Relaxed crystal structures

V6Ga2C4S (P3m1), no spin, relaxed in r2SCAN:
{"group": "P3m1", "cell": {"a": 2.954, "c": 19.072}, "sites": [["V", "1a", 0, 0, 0], ["C", "1c", "2/3", "1/3", 0.0643], ["V", "1b", "1/3", "2/3", 0.1188], ["Ga", "1a", 0, 0, 0.2286], ["V", "1b", "1/3", "2/3", 0.3385], ["C", "1c", "2/3", "1/3", 0.3928], ["V", "1a", 0, 0, 0.4568], ["C", "1b", "1/3", "2/3", 0.5208], ["V", "1c", "2/3", "1/3", 0.5805], ["S", "1b", "1/3", "2/3", 0.6658], ["Ga", "1a", 0, 0, 0.7756], ["V", "1c", "2/3", "1/3", 0.8811], ["C", "1b", "1/3", "2/3", 0.9356]]}

V18Ga6C12O (P-62m), no spin, relaxed in r2SCAN:
{"group": "P-62m", "cell": {"a": 5.107, "c": 17.643}, "sites": [["Ga", "3f", 0.3338, 0, 0], ["Ga", "3g", 0.3822, 0, 0.5], ["V", "2e", 0, 0, 0.1188], ["V", "4h", "1/3", "2/3", 0.1189], ["C", "6i", 0.6663, 0, 0.1778], ["V", "6i", 0.3316, 0, 0.2471], ["C", "2e", 0, 0, 0.3188], ["C", "4h", "1/3", "2/3", 0.3172], ["V", "6i", 0.6632, 0, 0.3751], ["O", "1b", 0, 0, 0.5]]}

V3GaC2 (P63/mmc), relaxed in PBEsol:
{"group": "P6_3/mmc", "cell": {"a": 2.898, "c": 17.536}, "sites": [["V", "2a", 0, 0, 0], ["V", "4f", "1/3", "2/3", 0.1303], ["Ga", "2b", 0, 0, 0.25], ["C", "4f", "1/3", "2/3", 0.5697]]}
